Relaxed point defects in Zr2Ti5N8 (C2/m)

Each is one defect in a periodic cell, named by the atoms that it adds and removes. Nearby atoms may have rearranged, and its site needn't be the most stable one. Unless it was free, the lattice is the bulk crystal's, which may come from another functional.

One interstitial He atom (HeN8Ti5Zr2, net moment 0.6 μB), relaxed in r2SCAN with the lattice free:
16
Lattice="-1.7589 -3.07 -4.9404 1.7589 -3.07 4.9404 -3.5932 0 4.9672" pbc="T T T"
He -1.774 -3.079 -4.829
Zr -0.894 -4.614 -2.358
Zr -0.894 -1.544 -2.358
Ti -3.569 -3.079 -2.344
N -1.835 -3.079 -1.064
Ti -2.69 -4.614 0.126
Ti -0.015 -3.079 0.113
Ti -2.69 -1.544 0.126
N -0.999 -4.537 1.39
N -3.456 -3.079 1.378
N -0.999 -1.621 1.39
Ti -1.811 -3.079 2.597
N -2.622 -4.537 3.802
N -0.165 -3.079 3.814
N -2.622 -1.622 3.802
N -1.787 -3.079 6.256
